Relaxed structures from a DFT study of Sn on Ge's site in free-standing monolayer GeS (puckered)

They can include metastable forms and reference structures, such as a clean host or a free molecule. Learned potentials proposed many of the starting structures, and made any amorphous part.

A slab (Ge49S50Sn, charge -2), relaxed in r2SCAN+rVV10:
100
Lattice="17.6653 0 0 0 23.0312 0 0 0 19" pbc="T T F"
Ge 14.126 13.794 7.947
Ge 10.625 18.338 7.861
Ge 14.138 18.33 7.86
Ge 0.007 18.397 7.918
Ge 7.086 18.423 7.925
Ge 10.618 22.911 7.947
Ge 14.145 22.926 7.949
Ge 0 13.784 7.954
Ge 3.538 13.795 7.971
Ge 7.068 13.8 7.963
Ge 10.597 13.806 7.953
Ge 3.541 18.466 7.99
Ge 10.584 9.141 8.087
Ge 3.536 9.199 8.071
Ge 7.091 9.183 8.086
Ge 14.093 9.16 8.075
Ge 17.618 9.209 8.06
S 12.386 16.676 8.134
S 8.9 21.243 8.124
Ge 7.125 22.953 8.077
Ge 17.644 22.986 8.058
Ge 10.514 4.501 8.196
Ge 14.149 4.535 8.164
Ge 0.001 4.578 8.199
Ge 3.53 4.586 8.159
S 8.831 16.741 8.152
S 15.926 16.733 8.16
S 1.788 16.799 8.221
S 5.296 16.815 8.222
S 12.39 21.301 8.173
S 15.88 21.28 8.15
Ge 3.546 0.031 8.301
Ge 6.992 4.48 8.288
S 1.773 12.18 8.284
S 5.299 12.186 8.292
S 8.827 12.191 8.282
S 12.358 12.183 8.268
S 15.899 12.177 8.269
S 1.78 21.382 8.293
S 5.299 21.359 8.263
S 12.348 2.953 8.413
S 12.344 7.545 8.432
S 1.739 7.631 8.388
S 5.309 7.612 8.424
S 8.816 7.553 8.445
S 15.877 7.587 8.413
S 8.766 2.899 8.548
S 15.923 2.956 8.473
S 1.788 3.058 8.616
S 5.186 2.976 8.725
S 10.63 18.976 10.139
S 14.142 18.982 10.142
S 0.009 14.507 10.23
S 3.539 14.523 10.247
S 7.065 14.53 10.235
S 10.598 14.519 10.228
S 14.143 14.5 10.225
S 17.648 19.045 10.2
S 7.103 19.062 10.198
S 17.616 0.446 10.33
S 10.644 0.489 10.267
S 14.125 0.522 10.261
S 14.115 9.944 10.343
S 17.649 9.95 10.344
S 3.537 19.093 10.282
S 7.166 0.288 10.359
S 3.505 5.445 10.443
S 3.528 9.942 10.354
S 10.593 9.942 10.35
S 7.07 9.952 10.362
Ge 8.858 20.687 10.443
S 10.576 5.248 10.482
S 7.035 5.315 10.547
S 14.125 5.267 10.456
S 17.652 5.359 10.483
Ge 1.769 16.141 10.509
Ge 12.375 16.134 10.454
Ge 15.907 16.128 10.472
Ge 5.304 16.158 10.511
Ge 8.836 16.158 10.466
Ge 12.377 20.569 10.462
Ge 15.89 20.664 10.453
S 3.594 0.258 10.64
Ge 1.76 11.558 10.596
Ge 5.297 11.56 10.603
Ge 8.836 11.566 10.595
Ge 12.355 11.56 10.582
Ge 15.882 11.562 10.583
Ge 1.749 20.708 10.57
Ge 5.32 20.755 10.563
Ge 15.966 2.039 10.721
Ge 12.368 2.08 10.652
Ge 12.347 6.848 10.737
Ge 15.86 6.919 10.729
Ge 1.731 7.024 10.709
Ge 5.302 6.994 10.746
Ge 8.747 1.93 10.777
Ge 8.827 6.882 10.762
Ge 4.869 2.334 11.015
Sn 2.074 2.456 11.14

A slab (Ge49S50Sn, charge -2, net moment 2 μB), relaxed in r2SCAN+rVV10:
100
Lattice="17.6653 0 0 0 23.0312 0 0 0 19" pbc="T T F"
Ge 3.556 4.569 8.098
Ge 7.071 4.558 8.111
Ge 10.602 4.575 8.104
Ge 14.129 4.559 8.114
Ge 17.639 4.57 8.1
Ge 3.544 9.171 8.087
Ge 7.086 9.179 8.09
Ge 10.602 9.179 8.094
Ge 14.114 9.181 8.095
Ge 17.651 9.172 8.089
Ge 3.54 13.769 8.069
Ge 7.082 13.776 8.066
Ge 10.603 13.783 8.068
Ge 14.119 13.778 8.069
Ge 17.655 13.77 8.07
Ge 3.54 18.39 8.081
Ge 7.086 18.374 8.057
Ge 10.603 18.372 8.054
Ge 14.115 18.378 8.06
Ge 17.655 18.391 8.081
Ge 7.09 22.974 8.08
Ge 10.603 22.98 8.076
Ge 14.111 22.977 8.082
Ge 3.551 23.004 8.161
Ge 17.645 23.005 8.159
S 8.836 16.745 8.348
S 12.366 16.744 8.348
S 12.362 2.949 8.396
S 15.898 2.947 8.432
S 1.767 3.006 8.423
S 5.3 2.95 8.431
S 8.837 2.951 8.396
S 1.766 7.573 8.39
S 5.308 7.574 8.401
S 8.835 7.558 8.396
S 12.365 7.556 8.397
S 15.892 7.572 8.405
S 1.766 12.171 8.378
S 5.302 12.167 8.375
S 8.835 12.159 8.372
S 12.366 12.155 8.373
S 15.897 12.165 8.378
S 1.766 16.788 8.372
S 5.298 16.775 8.361
S 15.9 16.774 8.363
S 12.359 21.349 8.362
S 1.766 21.406 8.424
S 5.311 21.37 8.379
S 8.842 21.351 8.362
S 15.888 21.368 8.38
S 7.093 0.627 10.388
S 10.598 0.638 10.382
S 14.105 0.629 10.389
S 0.001 5.274 10.408
S 3.536 5.272 10.407
S 7.063 5.269 10.412
S 10.598 5.269 10.406
S 14.135 5.271 10.414
S 0.005 9.864 10.397
S 3.531 9.862 10.395
S 7.063 9.879 10.395
S 10.599 9.882 10.394
S 14.135 9.881 10.397
S 0.005 14.467 10.375
S 3.531 14.466 10.374
S 7.061 14.473 10.368
S 10.599 14.476 10.369
S 14.138 14.476 10.371
S 0 19.067 10.39
S 3.537 19.065 10.39
S 7.071 19.054 10.36
S 10.598 19.054 10.358
S 14.129 19.057 10.364
S 3.608 0.57 10.482
S 17.598 0.577 10.478
Ge 5.317 2.227 10.735
Ge 8.831 2.237 10.695
Ge 12.363 2.236 10.696
Ge 15.886 2.224 10.736
Ge 1.772 6.907 10.697
Ge 5.293 6.892 10.709
Ge 8.823 6.871 10.703
Ge 12.371 6.869 10.705
Ge 15.908 6.889 10.713
Ge 1.77 11.489 10.686
Ge 5.283 11.488 10.684
Ge 8.824 11.486 10.684
Ge 12.371 11.484 10.685
Ge 15.917 11.486 10.688
Ge 1.77 16.09 10.672
Ge 5.286 16.087 10.667
Ge 8.823 16.078 10.66
Ge 12.372 16.078 10.661
Ge 15.915 16.086 10.669
Ge 1.77 20.689 10.71
Ge 5.301 20.682 10.682
Ge 8.827 20.656 10.668
Ge 12.368 20.655 10.668
Ge 15.901 20.679 10.683
Sn 1.778 2.393 10.946

A slab (Ge49S50Sn, charge -2), relaxed in HSE06:
100
Lattice="17.7165 0 0 0 23.2662 0 0 0 19" pbc="T T F"
Ge 10.656 18.491 7.772
Ge 14.18 18.486 7.771
Ge 0.005 13.907 7.871
Ge 3.544 13.917 7.889
Ge 7.078 13.922 7.878
Ge 10.621 13.929 7.862
Ge 14.174 13.919 7.857
Ge 0.013 18.585 7.858
Ge 7.097 18.609 7.868
Ge 3.546 18.654 7.932
Ge 10.654 23.093 7.914
Ge 14.175 23.109 7.917
Ge 10.614 9.195 8.05
Ge 14.134 9.21 8.04
Ge 3.542 9.266 8.039
Ge 17.666 9.268 8.031
S 12.423 16.822 8.019
Ge 7.108 9.244 8.053
S 8.841 16.913 8.059
S 15.985 16.905 8.067
S 1.793 16.977 8.14
S 5.306 16.996 8.142
S 8.934 21.422 8.064
S 12.421 21.478 8.119
S 15.914 21.464 8.089
Ge 7.157 23.137 8.086
Ge 17.677 23.191 8.075
Ge 14.199 4.524 8.218
Ge 3.532 4.621 8.21
S 1.778 12.301 8.207
S 5.309 12.307 8.213
S 8.847 12.316 8.197
S 12.394 12.317 8.18
S 15.948 12.302 8.186
S 5.306 21.568 8.236
Ge 3.564 0.032 8.323
Ge 7.01 4.489 8.338
Ge 10.526 4.487 8.25
Ge 0.008 4.571 8.269
S 1.795 21.609 8.267
S 8.842 7.626 8.445
S 12.378 7.608 8.429
S 1.74 7.703 8.384
S 5.321 7.686 8.417
S 15.919 7.653 8.416
S 12.379 2.962 8.475
S 8.771 2.897 8.641
S 15.977 2.956 8.568
S 1.813 3.085 8.713
S 5.188 3.024 8.794
S 10.665 19.106 10.048
S 0.011 14.654 10.136
S 7.081 14.678 10.139
S 10.625 14.668 10.126
S 14.187 14.65 10.124
S 14.181 19.121 10.053
S 7.126 19.239 10.146
S 17.699 19.231 10.14
S 10.678 0.418 10.242
S 14.146 0.449 10.238
S 3.547 14.675 10.153
S 3.543 19.268 10.221
S 3.536 10.069 10.3
S 7.089 10.08 10.303
S 10.624 10.074 10.284
S 14.152 10.073 10.278
S 17.696 10.077 10.289
Ge 12.411 16.29 10.338
S 7.227 0.143 10.375
S 17.621 0.313 10.352
Ge 1.771 16.292 10.417
Ge 5.318 16.306 10.419
Ge 8.86 16.308 10.365
Ge 15.953 16.28 10.372
Ge 12.409 20.696 10.394
Ge 15.918 20.837 10.385
Ge 8.904 20.857 10.38
S 10.603 5.319 10.509
S 14.16 5.336 10.486
S 17.7 5.444 10.521
S 3.511 5.54 10.472
Ge 1.76 11.685 10.52
Ge 5.312 11.688 10.526
Ge 8.861 11.697 10.511
Ge 12.39 11.695 10.494
Ge 15.923 11.693 10.501
Ge 1.754 20.891 10.525
Ge 5.341 20.918 10.519
S 7.053 5.409 10.57
S 3.618 0.255 10.661
Ge 12.397 1.996 10.676
Ge 12.378 6.919 10.739
Ge 15.895 6.992 10.737
Ge 1.728 7.112 10.713
Ge 5.316 7.084 10.747
Ge 8.769 1.816 10.828
Ge 16.005 1.921 10.776
Ge 8.857 6.962 10.766
Ge 4.915 2.328 11.08
Sn 2.153 2.454 11.229

A slab (Ge49S50Sn, charge -1, net moment 1 μB), relaxed in HSE06:
100
Lattice="17.7165 0 0 0 23.2662 0 0 0 19" pbc="T T F"
Ge 0.327 4.598 8
Ge 3.217 4.598 8
Ge 7.025 4.361 8.092
Ge 10.63 4.437 8.128
Ge 14.236 4.361 8.092
Ge 7.096 9.23 8.061
Ge 10.63 9.206 8.059
Ge 14.164 9.23 8.061
Ge 3.56 9.315 8.09
Ge 17.701 9.315 8.09
Ge -0.001 13.931 8.146
Ge 3.545 13.931 8.146
Ge 7.091 13.93 8.135
Ge 10.63 13.923 8.131
Ge 14.169 13.93 8.135
Ge 0.005 18.588 8.232
Ge 3.539 18.588 8.232
Ge 7.083 18.563 8.208
Ge 10.63 18.552 8.198
Ge 14.178 18.563 8.208
Ge 10.63 23.112 8.231
S 5.303 7.658 8.342
S 15.957 7.658 8.342
Ge 3.56 23.228 8.332
Ge 7.102 23.172 8.262
Ge 14.158 23.172 8.262
Ge 17.7 23.228 8.332
S 8.855 7.612 8.357
S 12.405 7.612 8.357
S 1.772 7.747 8.388
S 1.772 12.319 8.42
S 5.318 12.323 8.414
S 8.858 12.314 8.404
S 12.402 12.314 8.404
S 15.942 12.323 8.414
S 1.772 2.745 8.469
S 5.335 2.791 8.485
S 15.926 2.791 8.485
S 8.876 2.85 8.501
S 12.384 2.85 8.501
S 8.853 16.936 8.458
S 12.407 16.936 8.458
S 1.772 16.964 8.498
S 5.302 16.956 8.482
S 15.958 16.956 8.482
S 8.864 21.509 8.526
S 12.397 21.509 8.526
S 5.327 21.561 8.547
S 15.933 21.561 8.547
S 1.772 21.606 8.588
S 0.059 5.341 10.27
S 3.485 5.341 10.27
S 7.066 5.278 10.339
S 14.195 5.278 10.339
S 10.63 5.285 10.379
S 10.63 9.942 10.351
S 3.558 9.996 10.394
S 7.09 9.953 10.359
S 14.171 9.953 10.359
S 17.703 9.996 10.394
S 0 14.607 10.447
S 3.544 14.607 10.447
S 7.088 14.61 10.436
S 10.63 14.606 10.43
S 14.172 14.61 10.435
S 10.63 0.551 10.528
S 7.09 19.205 10.511
S 10.63 19.179 10.506
S 14.17 19.205 10.511
S 3.546 19.25 10.531
S 17.714 19.25 10.531
S 7.154 0.537 10.565
S 14.107 0.537 10.565
S 3.652 0.55 10.641
S 17.609 0.55 10.641
Ge 5.304 6.88 10.617
Ge 8.837 6.87 10.647
Ge 12.423 6.87 10.647
Ge 15.956 6.88 10.617
Ge 1.772 6.958 10.673
Ge 8.865 11.543 10.68
Ge 12.395 11.543 10.68
Ge 1.772 11.587 10.706
Ge 5.344 11.578 10.698
Ge 15.917 11.578 10.698
Ge 8.862 16.218 10.742
Ge 12.398 16.218 10.742
Ge 5.413 2.214 10.76
Ge 8.885 2.175 10.801
Ge 12.376 2.175 10.802
Ge 15.848 2.215 10.76
Ge 1.772 16.212 10.771
Ge 5.318 16.214 10.76
Ge 15.942 16.214 10.76
Ge 5.338 20.85 10.823
Ge 8.869 20.809 10.807
Ge 12.391 20.809 10.807
Ge 15.922 20.85 10.823
Ge 1.772 20.867 10.847
Sn 1.772 2.31 11

A slab (Ge49S50Sn), relaxed in HSE06:
100
Lattice="17.7165 0 0 0 23.2662 0 0 0 19" pbc="T T F"
Ge 0.003 13.883 8.048
Ge 3.541 13.883 8.048
Ge 7.083 13.882 8.04
Ge 10.63 13.883 8.035
Ge 14.177 13.882 8.039
Ge 10.63 18.526 8.049
Ge 3.558 4.575 8.111
Ge 7.079 4.567 8.111
Ge 10.63 4.582 8.095
Ge 14.182 4.567 8.111
Ge 17.702 4.575 8.111
Ge 3.546 9.226 8.067
Ge 7.088 9.229 8.063
Ge 10.63 9.229 8.058
Ge 14.172 9.229 8.063
Ge 17.715 9.226 8.067
Ge 7.085 18.536 8.061
Ge 14.175 18.536 8.061
Ge 0.004 18.554 8.087
Ge 3.54 18.554 8.087
Ge 7.093 23.178 8.097
Ge 10.63 23.176 8.084
Ge 14.167 23.178 8.097
Ge 3.553 23.218 8.189
Ge 17.707 23.218 8.189
S 5.312 12.275 8.349
S 8.856 12.277 8.342
S 12.404 12.277 8.342
S 15.948 12.275 8.349
S 8.855 16.92 8.344
S 12.405 16.92 8.343
S 5.318 2.957 8.45
S 8.862 2.975 8.409
S 12.398 2.975 8.409
S 15.942 2.957 8.45
S 1.772 7.619 8.381
S 5.318 7.625 8.388
S 8.859 7.625 8.377
S 12.401 7.625 8.377
S 15.942 7.625 8.387
S 1.772 12.274 8.354
S 1.772 16.942 8.374
S 5.307 16.937 8.362
S 15.953 16.937 8.362
S 5.318 21.58 8.41
S 8.862 21.567 8.383
S 12.398 21.567 8.383
S 15.942 21.58 8.41
S 1.772 3.006 8.456
S 1.772 21.614 8.464
S 10.63 9.967 10.345
S 0 14.599 10.343
S 3.543 14.599 10.343
S 7.085 14.598 10.334
S 10.63 14.597 10.329
S 14.175 14.598 10.334
S 7.13 0.621 10.397
S 10.63 0.626 10.38
S 14.13 0.621 10.396
S 3.551 5.33 10.397
S 7.093 5.318 10.396
S 10.63 5.315 10.385
S 14.167 5.318 10.396
S 17.709 5.33 10.397
S 0 9.96 10.354
S 3.543 9.96 10.354
S 7.089 9.965 10.351
S 14.171 9.965 10.351
S 3.548 19.245 10.39
S 7.095 19.227 10.361
S 10.63 19.222 10.35
S 14.165 19.227 10.361
S 17.712 19.245 10.39
S 3.634 0.589 10.501
S 17.626 0.589 10.501
Ge 5.316 11.57 10.647
Ge 8.86 11.575 10.641
Ge 12.4 11.575 10.641
Ge 15.945 11.57 10.647
Ge 8.859 16.203 10.637
Ge 12.401 16.203 10.637
Ge 5.377 2.218 10.742
Ge 8.879 2.239 10.698
Ge 12.382 2.239 10.698
Ge 15.883 2.218 10.742
Ge 1.772 6.938 10.681
Ge 5.332 6.934 10.69
Ge 8.864 6.926 10.678
Ge 12.396 6.926 10.678
Ge 15.929 6.934 10.689
Ge 1.772 11.568 10.651
Ge 1.772 16.203 10.66
Ge 5.316 16.204 10.651
Ge 15.945 16.204 10.651
Ge 1.772 20.841 10.734
Ge 5.332 20.841 10.696
Ge 8.865 20.829 10.672
Ge 12.395 20.829 10.672
Ge 15.928 20.841 10.696
Sn 1.772 2.344 10.965

A slab (Ge49S50Sn, charge -2), relaxed in HSE06:
100
Lattice="17.7165 0 0 0 23.2662 0 0 0 19" pbc="T T F"
Ge 0.487 4.726 7.843
Ge 3.058 4.725 7.843
Ge 7.007 4.153 8.151
Ge 14.253 4.153 8.152
Ge 10.63 9.245 8.194
Ge 7.118 9.307 8.178
Ge 14.142 9.307 8.179
Ge 3.573 9.442 8.196
Ge 17.687 9.443 8.196
Ge 10.63 4.311 8.277
S 1.772 2.706 8.352
S 8.853 7.653 8.437
S 12.406 7.653 8.437
S 5.309 7.763 8.372
S 15.951 7.763 8.373
Ge 3.548 14.012 8.402
Ge 7.101 14.019 8.418
Ge 10.63 14.017 8.43
Ge 14.159 14.019 8.418
Ge 17.712 14.012 8.403
S 1.772 7.901 8.451
Ge 0.001 18.629 8.529
Ge 3.543 18.629 8.529
Ge 10.63 23.007 8.545
Ge 3.569 23.239 8.505
Ge 17.692 23.238 8.504
S 5.441 2.519 8.628
S 15.819 2.518 8.627
S 1.772 12.395 8.626
S 5.328 12.405 8.631
S 8.866 12.398 8.647
S 12.394 12.397 8.647
S 15.932 12.405 8.631
Ge 7.082 18.609 8.553
Ge 10.63 18.601 8.579
Ge 14.178 18.609 8.553
Ge 7.132 23.166 8.57
Ge 14.129 23.166 8.569
S 8.903 2.745 8.723
S 12.357 2.746 8.724
S 1.772 17.002 8.783
S 5.301 16.989 8.789
S 8.847 16.973 8.791
S 12.414 16.973 8.791
S 15.959 16.989 8.789
S 1.772 21.601 8.795
S 5.343 21.559 8.804
S 15.917 21.559 8.803
S 8.875 21.421 8.88
S 12.385 21.421 8.88
S 0.106 5.407 10.14
S 3.439 5.407 10.139
S 7.024 5.259 10.328
S 14.235 5.258 10.329
S 10.63 5.292 10.47
S 10.63 9.937 10.504
S 3.566 10.028 10.529
S 7.091 9.968 10.502
S 14.168 9.968 10.502
S 17.694 10.028 10.53
Ge 5.269 6.862 10.607
Ge 15.991 6.86 10.608
Ge 8.791 6.836 10.701
Ge 12.468 6.835 10.702
Ge 1.773 6.987 10.709
S 0.006 14.625 10.717
S 3.537 14.625 10.717
S 7.079 14.633 10.732
S 10.63 14.642 10.743
S 14.181 14.633 10.732
S 10.63 0.511 10.828
S 3.606 0.6 10.793
S 17.655 0.599 10.792
S 0.008 19.295 10.814
S 3.535 19.295 10.814
S 7.178 0.466 10.884
S 14.082 0.466 10.884
Ge 5.43 2.187 10.908
Ge 15.83 2.187 10.908
Sn 1.772 2.486 10.886
Ge 8.869 11.53 10.886
Ge 12.39 11.53 10.886
Ge 1.772 11.597 10.888
Ge 5.353 11.588 10.888
Ge 15.908 11.588 10.888
S 10.63 19.122 10.9
S 7.061 19.217 10.859
S 14.199 19.217 10.859
Ge 8.885 2.138 11.045
Ge 12.375 2.137 11.045
Ge 1.772 16.236 11.045
Ge 5.308 16.236 11.053
Ge 8.852 16.247 11.061
Ge 12.408 16.247 11.061
Ge 15.953 16.236 11.053
Ge 1.772 20.949 11.065
Ge 5.322 20.906 11.085
Ge 15.938 20.906 11.084
Ge 8.873 20.789 11.157
Ge 12.387 20.789 11.157

A slab (Ge49S50Sn), relaxed in rev-vdW-DF2:
100
Lattice="18.3517 0 0 0 21.881 0 0 0 19" pbc="T T F"
Ge 7.341 8.764 8.048
Ge 11.011 8.764 8.041
Ge 14.681 8.764 8.048
Ge 7.334 13.137 8.045
Ge 11.011 13.137 8.038
Ge 14.688 13.137 8.044
Ge 11.011 17.492 8.043
Ge 3.673 4.367 8.079
Ge 7.335 4.375 8.078
Ge 11.011 4.388 8.062
Ge 14.687 4.376 8.077
Ge 18.349 4.368 8.079
Ge -0.002 8.759 8.054
Ge 3.672 8.759 8.055
Ge 0.004 13.138 8.056
Ge 3.667 13.138 8.056
Ge 0.004 17.528 8.086
Ge 3.667 17.528 8.086
Ge 7.339 17.505 8.056
Ge 14.683 17.505 8.056
Ge 7.348 21.87 8.072
Ge 11.011 21.872 8.062
Ge 14.673 21.871 8.072
Ge 3.68 0.027 8.155
Ge 18.342 0.026 8.153
S 5.51 2.729 8.349
S 9.178 2.747 8.312
S 12.844 2.747 8.312
S 16.511 2.73 8.349
S 1.835 7.117 8.297
S 5.509 7.124 8.302
S 9.176 7.125 8.289
S 12.846 7.126 8.289
S 16.513 7.124 8.302
S 1.835 11.495 8.294
S 5.499 11.496 8.287
S 9.171 11.499 8.276
S 12.851 11.499 8.276
S 16.523 11.496 8.287
S 1.835 15.884 8.315
S 5.495 15.877 8.3
S 9.173 15.855 8.278
S 12.85 15.855 8.278
S 16.527 15.877 8.3
S 5.514 20.239 8.325
S 9.182 20.229 8.301
S 12.84 20.23 8.301
S 16.508 20.239 8.324
S 1.835 2.758 8.386
S 1.835 20.272 8.371
S 7.381 0.536 10.434
S 11.011 0.545 10.421
S 14.641 0.536 10.434
S 11.011 4.947 10.417
S 3.681 4.962 10.428
S 7.35 4.951 10.429
S 14.672 4.951 10.429
S 18.341 4.961 10.428
S 0 9.31 10.412
S 3.67 9.31 10.412
S 7.343 9.317 10.405
S 11.011 9.321 10.398
S 14.679 9.317 10.405
S 0.001 13.68 10.416
S 3.669 13.68 10.416
S 7.337 13.678 10.404
S 11.011 13.674 10.398
S 14.685 13.677 10.404
S 7.354 18.031 10.416
S 11.011 18.025 10.405
S 14.668 18.031 10.416
S 3.764 0.499 10.525
S 18.258 0.499 10.523
S 3.675 18.058 10.451
S 18.347 18.057 10.45
Ge 5.506 10.953 10.646
Ge 9.177 10.96 10.636
Ge 12.845 10.96 10.636
Ge 16.516 10.953 10.645
Ge 9.176 15.315 10.638
Ge 12.846 15.315 10.638
Ge 5.563 2.165 10.708
Ge 9.194 2.19 10.668
Ge 12.828 2.189 10.668
Ge 16.459 2.165 10.707
Ge 1.835 6.602 10.656
Ge 5.527 6.598 10.664
Ge 9.183 6.591 10.651
Ge 12.839 6.591 10.651
Ge 16.495 6.598 10.664
Ge 1.835 10.95 10.652
Ge 1.835 15.319 10.667
Ge 5.506 15.319 10.656
Ge 16.516 15.318 10.655
Ge 1.835 19.69 10.713
Ge 5.525 19.685 10.682
Ge 9.184 19.667 10.658
Ge 12.838 19.667 10.658
Ge 16.497 19.684 10.681
Sn 1.834 2.277 10.962

A slab (Ge49S50Sn, charge -1, net moment 1 μB), relaxed in r2SCAN+rVV10:
100
Lattice="17.6653 0 0 0 23.0312 0 0 0 19" pbc="T T F"
Ge 7.061 13.738 8.049
Ge 10.599 13.739 8.046
Ge 14.137 13.738 8.049
Ge 7.065 18.346 8.038
Ge 10.599 18.336 8.028
Ge 14.133 18.346 8.037
Ge 3.55 4.542 8.106
Ge 7.06 4.536 8.112
Ge 14.139 4.536 8.112
Ge 17.648 4.542 8.106
Ge 10.599 4.552 8.102
Ge -0.001 9.137 8.09
Ge 3.535 9.138 8.09
Ge 7.066 9.142 8.088
Ge 10.6 9.143 8.084
Ge 14.132 9.142 8.087
Ge 0.003 13.74 8.057
Ge 3.53 13.74 8.058
Ge 0.003 18.368 8.064
Ge 3.53 18.368 8.065
Ge 7.073 22.954 8.073
Ge 10.599 22.954 8.064
Ge 14.125 22.954 8.072
Ge 3.545 22.995 8.158
Ge 17.655 22.995 8.157
S 8.83 16.737 8.339
S 12.368 16.737 8.339
S 5.304 2.928 8.442
S 8.837 2.946 8.41
S 12.362 2.946 8.409
S 15.895 2.928 8.441
S 1.767 2.977 8.447
S 1.767 7.537 8.41
S 5.302 7.542 8.415
S 8.833 7.544 8.407
S 12.366 7.543 8.407
S 15.896 7.542 8.415
S 1.767 12.139 8.382
S 5.295 12.138 8.376
S 8.83 12.141 8.37
S 12.368 12.141 8.37
S 15.903 12.138 8.376
S 1.767 16.762 8.369
S 5.292 16.754 8.355
S 15.907 16.754 8.354
S 8.837 21.348 8.365
S 12.361 21.348 8.364
S 1.767 21.397 8.439
S 5.304 21.359 8.388
S 15.895 21.359 8.386
S 10.599 14.45 10.349
S 7.075 19.032 10.348
S 10.599 19.026 10.34
S 14.124 19.032 10.347
S 7.107 0.609 10.39
S 10.6 0.61 10.379
S 14.092 0.608 10.388
S 10.599 5.248 10.412
S 3.541 5.257 10.416
S 7.072 5.251 10.419
S 14.127 5.251 10.419
S 17.658 5.256 10.416
S 0.001 9.852 10.395
S 3.532 9.852 10.395
S 7.067 9.86 10.391
S 10.599 9.86 10.387
S 14.131 9.859 10.391
S 0.001 14.454 10.362
S 3.532 14.454 10.362
S 7.064 14.453 10.352
S 14.135 14.453 10.352
S 3.537 19.052 10.379
S 17.662 19.052 10.378
S 3.619 0.576 10.484
S 17.58 0.576 10.483
Ge 5.356 2.198 10.746
Ge 8.853 2.217 10.709
Ge 12.347 2.216 10.708
Ge 15.842 2.198 10.745
Ge 1.767 6.857 10.722
Ge 5.312 6.858 10.729
Ge 8.837 6.854 10.719
Ge 12.362 6.853 10.719
Ge 15.887 6.858 10.728
Ge 1.767 11.455 10.697
Ge 5.297 11.459 10.691
Ge 8.834 11.465 10.686
Ge 12.365 11.465 10.686
Ge 15.901 11.459 10.691
Ge 1.767 16.055 10.675
Ge 5.299 16.056 10.665
Ge 8.833 16.053 10.653
Ge 12.365 16.053 10.653
Ge 15.899 16.056 10.665
Ge 1.767 20.644 10.725
Ge 5.317 20.64 10.691
Ge 8.84 20.627 10.67
Ge 12.359 20.628 10.668
Ge 15.881 20.641 10.689
Sn 1.767 2.327 10.972

A slab (Ge49S50Sn, charge -1, net moment 1 μB), relaxed in rev-vdW-DF2:
100
Lattice="18.3517 0 0 0 21.881 0 0 0 19" pbc="T T F"
Ge -0.001 8.739 8.05
Ge 3.671 8.739 8.05
Ge 7.34 8.743 8.042
Ge 11.011 8.744 8.037
Ge 14.682 8.743 8.042
Ge 0.005 13.12 8.048
Ge 3.666 13.12 8.048
Ge 7.334 13.12 8.038
Ge 11.011 13.122 8.034
Ge 14.688 13.12 8.037
Ge 7.339 17.489 8.048
Ge 11.011 17.475 8.035
Ge 14.683 17.489 8.048
Ge 3.682 0.012 8.143
Ge 18.34 0.012 8.143
Ge 3.675 4.347 8.07
Ge 18.347 4.347 8.07
Ge 7.338 4.357 8.074
Ge 11.011 4.372 8.064
Ge 14.684 4.357 8.074
Ge 0.005 17.513 8.079
Ge 3.666 17.513 8.079
Ge 7.352 21.853 8.066
Ge 11.011 21.855 8.059
Ge 14.67 21.853 8.066
S 9.18 2.737 8.327
S 12.842 2.737 8.327
S 1.835 7.103 8.306
S 5.506 7.111 8.312
S 9.175 7.112 8.301
S 12.847 7.112 8.301
S 16.516 7.111 8.312
S 1.835 11.484 8.304
S 5.499 11.485 8.295
S 9.171 11.489 8.286
S 12.851 11.489 8.286
S 16.523 11.485 8.295
S 9.173 15.845 8.287
S 12.849 15.845 8.287
S 1.835 15.875 8.324
S 5.494 15.869 8.307
S 16.528 15.869 8.307
S 5.516 20.229 8.33
S 9.184 20.218 8.315
S 12.838 20.219 8.315
S 16.506 20.229 8.33
S 1.835 2.743 8.385
S 5.512 2.717 8.359
S 16.51 2.717 8.359
S 1.835 20.264 8.376
S 7.382 0.525 10.433
S 11.011 0.535 10.424
S 14.64 0.525 10.434
S 3.678 4.944 10.426
S 7.347 4.94 10.431
S 11.011 4.939 10.424
S 14.675 4.94 10.431
S 18.344 4.944 10.425
S 0 9.298 10.412
S 3.67 9.298 10.412
S 7.342 9.306 10.404
S 11.011 9.31 10.397
S 14.68 9.306 10.404
S 0.001 13.67 10.414
S 3.669 13.67 10.414
S 7.336 13.668 10.402
S 11.011 13.664 10.398
S 14.686 13.668 10.402
S 7.353 18.021 10.414
S 11.011 18.012 10.403
S 14.669 18.021 10.414
S 3.675 18.051 10.448
S 18.347 18.051 10.448
S 3.765 0.488 10.519
S 18.258 0.488 10.52
Ge 5.565 2.147 10.723
Ge 16.457 2.147 10.723
Ge 9.194 2.172 10.688
Ge 12.828 2.172 10.688
Ge 1.835 6.58 10.672
Ge 5.52 6.577 10.681
Ge 9.18 6.574 10.67
Ge 12.842 6.574 10.67
Ge 16.502 6.577 10.681
Ge 1.835 10.93 10.668
Ge 5.505 10.935 10.66
Ge 9.176 10.942 10.65
Ge 12.846 10.942 10.65
Ge 16.517 10.935 10.66
Ge 1.835 15.301 10.681
Ge 5.504 15.303 10.668
Ge 9.175 15.299 10.652
Ge 12.848 15.299 10.652
Ge 16.518 15.303 10.668
Ge 9.184 19.648 10.676
Ge 12.838 19.648 10.676
Ge 1.835 19.678 10.724
Ge 5.526 19.671 10.694
Ge 16.496 19.671 10.694
Sn 1.835 2.259 10.966
